Relaxed surfaces of Mg3GeTe (R-3m)

Miller indices refer to the conventional cell with roughly a = 4.5 Å, c = 43.6 Å. A slab's termination, or an adsorbate's site, needn't be the most stable one. Unless it was free, the lattice is the bulk crystal's, which may come from another functional.

A (0001) slab (2 Ge, 6 Mg and 2 Te atoms), relaxed in r2SCAN+rVV10:
10
Lattice="4.5421 0 0 -2.271 3.9335 0 0 0 25.3892" pbc="T T F"
Te 0 0 7.16
Mg 2.271 1.311 8.058
Mg 0 0 10.008
Ge 2.271 1.311 10.854
Mg 0 2.622 11.789
Mg 2.271 1.311 13.6
Ge 0 2.622 14.536
Mg 0 0 15.382
Mg 0 2.622 17.331
Te 0 0 18.229
